Relaxed surfaces of Sc3Si5 (P-62m)

Miller indices refer to the conventional cell with roughly a = 6.3 Å, c = 3.9 Å. A slab's termination, or an adsorbate's site, needn't be the most stable one. Unless it was free, the lattice is the bulk crystal's, which may come from another functional.

A (10-10) slab (9 Sc and 15 Si atoms), relaxed in PBEsol with the first 8 atoms held:
24
Lattice="3.8271 0 0 0 6.2716 0 0 0 29.838" pbc="T T F"
Sc 0 0.88 12.881
Si 1.914 4.702 12.881
Si 1.914 2.353 14.237
Si 1.914 0 14.692
Sc 0 4.263 14.835
Sc 0 1.128 16.359
Si 1.914 3.136 16.502
Si 1.914 5.489 16.957
Si 1.914 1.87 7.45
Sc 0 3.89 7.573
Si 1.914 5.609 8.637
Si 1.914 3.219 9.33
Sc 0 1.219 9.469
Sc 0 4.285 10.965
Si 1.914 6.266 11.014
Si 1.914 2.337 11.531
Si 1.914 1.555 18.325
Sc 0 4.022 18.302
Si 1.914 5.484 19.785
Si 1.914 3.134 20.111
Sc 0 1.121 20.315
Sc 0 4.263 21.748
Si 1.914 6.182 22.1
Si 1.914 2.252 22.27

A (10-10) slab (9 Sc and 15 Si atoms), relaxed in PBEsol with the first 8 atoms held:
24
Lattice="3.8271 0 0 0 6.2716 0 0 0 29.669" pbc="T T F"
Sc 0 1.128 12.881
Si 1.914 3.136 13.024
Si 1.914 5.489 13.479
Si 1.914 1.566 14.835
Sc 0 4.016 14.835
Si 1.914 5.489 16.19
Si 1.914 3.136 16.645
Sc 0 1.128 16.788
Si 1.914 6.067 7.41
Sc 0 4.051 7.732
Si 1.914 2.129 7.943
Sc 0 0.774 9.349
Si 1.914 4.867 9.471
Si 1.914 2.494 10.466
Si 1.914 0.117 11.244
Sc 0 4.308 11.427
Sc 0 4.308 18.242
Si 1.914 0.117 18.425
Si 1.914 2.494 19.203
Si 1.914 4.867 20.198
Sc 0 0.774 20.32
Si 1.914 2.129 21.727
Sc 0 4.051 21.937
Si 1.914 6.067 22.259

A (11-21) slab (30 Sc and 50 Si atoms), relaxed in PBEsol with the first 28 atoms held:
80
Lattice="7.3471 0 0 1.3664 14.6304 0 0 0 27.0278" pbc="T T F"
Sc 1.031 4.033 11.427
Sc 3.919 6.664 11.427
Sc 1.714 11.348 11.427
Sc 4.602 13.979 11.427
Sc 5.701 1.807 11.618
Sc 6.384 9.122 11.618
Si 0.982 0.936 11.692
Si 7.007 6.425 11.692
Si 1.665 8.251 11.692
Si 7.69 13.74 11.692
Si 3.659 4.049 12.301
Si 4.342 11.364 12.301
Si 0.314 2.344 13.512
Si 5.667 7.221 13.512
Si 0.997 9.659 13.512
Si 6.35 14.536 13.512
Sc 3.025 1.845 13.853
Sc 5.912 4.475 13.853
Sc 3.708 9.16 13.853
Sc 6.596 11.791 13.853
Sc 1.031 6.933 14.044
Sc 1.714 14.249 14.044
Si 1.654 4.236 14.118
Si 3.659 6.062 14.118
Si 2.337 11.551 14.118
Si 4.342 13.378 14.118
Si 5.652 1.861 14.727
Si 6.335 9.176 14.727
Si 5.936 1.527 8.255
Si 1.203 4.326 8.42
Si 4.269 13.855 8.406
Si 3.669 6.618 8.5
Si 1.761 11.61 8.492
Sc 1.192 1.529 9.061
Sc 6.371 6.241 9.09
Sc 2.003 8.876 9.07
Sc 7.059 13.513 9.055
Si 3.903 1.142 9.198
Si 6.521 3.536 9.176
Si 4.806 8.556 9.215
Si 7.096 10.622 9.217
Sc 3.759 3.977 9.289
Sc 4.35 11.315 9.337
Si 1.667 6.247 9.767
Si 2.365 13.523 9.798
Si 2.995 2.098 11.13
Si 5.672 4.52 11.139
Si 3.689 9.398 11.128
Si 6.357 11.838 11.107
Si 2.153 0.041 16.017
Si 7.717 5.107 15.96
Si 2.911 7.428 15.964
Si 8.465 12.493 16.027
Sc 0.634 2.324 16.277
Sc 5.667 6.894 16.252
Sc 1.313 9.642 16.252
Sc 6.323 14.23 16.266
Sc 3.792 11.974 16.442
Si 5.706 3.941 16.536
Sc 3.044 4.717 16.483
Si 4.296 9.298 16.523
Si 6.449 11.252 16.544
Si 3.527 1.954 16.562
Si 0.889 7.1 17.497
Si 8.709 14.615 17.702
Si 4.915 5.139 18.543
Si 3.085 10.062 18.512
Si 5.751 12.491 18.506
Sc 5.208 2.35 18.637
Si 2.47 2.916 18.555
Sc 7.607 4.65 18.598
Sc 3.401 7.418 18.597
Sc 2.61 0.108 18.654
Sc 5.814 9.739 18.714
Sc 8.427 12.023 18.659
Si 6.225 7.048 19.044
Si 1.068 9.051 19.092
Si 0.464 1.892 19.155
Si 6.822 14.393 19.224
Si 3.723 12.053 19.49

A (11-20) slab (12 Sc and 20 Si atoms), relaxed in PBEsol with the first 12 atoms held:
32
Lattice="3.8271 0 0 0 10.8626 0 0 0 26.6602" pbc="T T F"
Si 1.914 5.431 11.373
Sc 0 3.478 11.811
Sc 0 7.385 11.811
Sc 0 0 12.058
Si 1.914 1.81 12.939
Si 1.914 9.052 12.939
Si 1.914 4.075 13.722
Si 1.914 6.787 13.722
Si 1.914 0 14.509
Sc 0 1.953 14.947
Sc 0 8.909 14.947
Sc 0 5.431 15.194
Si 1.914 4.027 7.469
Si 1.914 6.835 7.469
Si 1.914 0 8.408
Sc 0 2.038 8.536
Sc 0 8.825 8.536
Sc 0 5.431 9.06
Si 1.914 3.64 9.768
Si 1.914 7.222 9.768
Si 1.914 1.387 10.535
Si 1.914 9.476 10.535
Si 1.914 3.607 16.08
Si 1.914 7.255 16.08
Si 1.914 1.371 16.972
Si 1.914 9.491 16.972
Si 1.914 5.431 17.616
Sc 0 3.363 18.059
Sc 0 7.5 18.059
Sc 0 0 18.512
Si 1.914 1.867 19.282
Si 1.914 8.995 19.282

A (20-21) slab (30 Sc and 50 Si atoms), relaxed in PBEsol:
80
Lattice="6.2716 0 0 0 18.7709 0 0 0 25.9737" pbc="T T F"
Si 4.713 1.476 7.461
Si 6.231 15.11 8.046
Si 3.194 5.739 8.053
Sc 5.027 17.489 8.101
Sc 1.993 8.075 8.179
Si 0.667 0.71 8.471
Sc 2.449 3.088 8.54
Si 0.877 5.469 8.526
Si 3.918 14.884 8.537
Si 4.004 9.983 8.578
Sc 5.399 12.498 8.642
Si 3.079 0.412 8.778
Si 0.097 9.874 8.751
Sc 5.179 7.327 9.228
Sc 1.961 16.701 9.195
Si 4.668 4.573 9.514
Si 1.478 13.948 9.469
Sc 5.067 1.925 10.241
Sc 1.976 11.319 10.164
Si 3.159 8.834 10.449
Si 6.261 18.238 10.386
Si 0.735 3.935 10.573
Si 3.818 13.357 10.615
Sc 2.335 6.236 10.837
Si 0.808 8.616 10.75
Sc 5.452 15.618 10.82
Si 3.909 17.958 10.776
Si 3.117 3.626 11.132
Si 6.224 13.009 11.145
Sc 1.996 1.103 11.349
Sc 5.153 10.472 11.377
Si 4.718 7.78 11.909
Si 1.546 17.174 11.874
Sc 1.984 14.48 12.334
Sc 5.147 5.092 12.351
Si 0.038 2.611 12.557
Si 3.156 11.984 12.563
Si 3.939 2.33 12.981
Si 0.803 7.012 12.992
Sc 2.301 9.371 12.989
Si 0.79 11.712 12.991
Si 3.926 16.401 12.983
Sc 5.437 18.741 12.985
Si 3.174 6.731 13.417
Si 0.02 16.129 13.41
Sc 2.011 4.249 13.623
Sc 5.119 13.633 13.64
Si 1.582 1.562 14.065
Si 4.681 10.938 14.099
Sc 5.132 8.239 14.625
Sc 2.017 17.641 14.597
Si 6.252 5.715 14.841
Si 3.088 15.104 14.829
Sc 5.471 3.105 15.137
Si 3.944 0.726 15.224
Si 0.773 10.155 15.197
Sc 2.317 12.494 15.154
Si 3.871 5.407 15.401
Si 0.682 14.756 15.359
Si 0.024 0.507 15.525
Si 3.125 9.874 15.587
Sc 1.931 7.416 15.733
Sc 5.111 16.793 15.81
Si 1.532 4.769 16.46
Si 4.613 14.164 16.505
Sc 2.043 2.015 16.746
Sc 5.097 11.411 16.778
Si 6.215 8.929 17.196
Si 3.233 18.238 17.223
Sc 2.263 15.614 17.332
Si 4.013 3.873 17.448
Sc 5.585 6.253 17.434
Si 0.782 13.229 17.437
Si 0.869 18.13 17.396
Si 3.803 8.632 17.503
Sc 5.129 1.266 17.794
Si 0.058 3.602 17.921
Sc 1.891 10.624 17.873
Si 3.095 13.003 17.928
Si 1.577 7.866 18.513

A (21-31) slab (18 Sc and 30 Si atoms), relaxed in PBEsol with the first 18 atoms held:
48
Lattice="7.3471 0 0 1.3104 9.8083 0 0 0 25.1036" pbc="T T F"
Sc 3.025 7.011 10.418
Sc 5.912 4.462 11.068
Si 1.654 4.76 11.266
Si 5.652 7.212 11.268
Si 5.667 1.718 11.417
Si 3.659 2.99 11.717
Sc 1.031 2.128 11.861
Si 2.307 9.163 12.02
Sc 5.018 9.732 12.227
Sc 7.906 7.183 12.877
Si 6.335 0.124 13.077
Si 3.647 7.48 13.075
Si 7.661 4.438 13.226
Si 5.652 5.71 13.526
Sc 3.025 4.848 13.67
Si 2.99 2.075 13.829
Sc 5.701 2.644 14.036
Sc 1.242 0.095 14.686
Si 3.092 6.056 7.649
Sc 3.313 8.783 7.584
Si 5.996 9.361 7.573
Si 5.618 3.858 8.112
Si 1.082 7.201 8.089
Si 1.235 1.498 8.26
Sc 5.699 6.551 8.324
Sc 1.043 4.339 8.641
Sc 3.91 1.761 9.209
Si 6.671 2.242 9.374
Si 3.691 4.507 9.366
Si 5.112 8.814 9.61
Sc 7.782 9.295 9.889
Si 1.844 0.122 10.06
Si 7.671 6.48 10.218
Si 4.272 0.411 14.903
Si 2.32 7.161 14.992
Si 0.894 2.832 15.138
Si 7.66 8.383 15.346
Sc 5.027 7.592 15.505
Si 5.027 4.852 15.726
Sc 7.678 5.476 15.844
Sc 3.32 2.771 16.434
Si 3.051 5.683 16.692
Si 6.28 3.169 16.77
Si 3.078 0.059 17.021
Sc 5.809 0.519 17.104
Si 1.086 1.31 17.22
Sc 2.236 8.26 17.444
Si 7.018 7.58 17.489
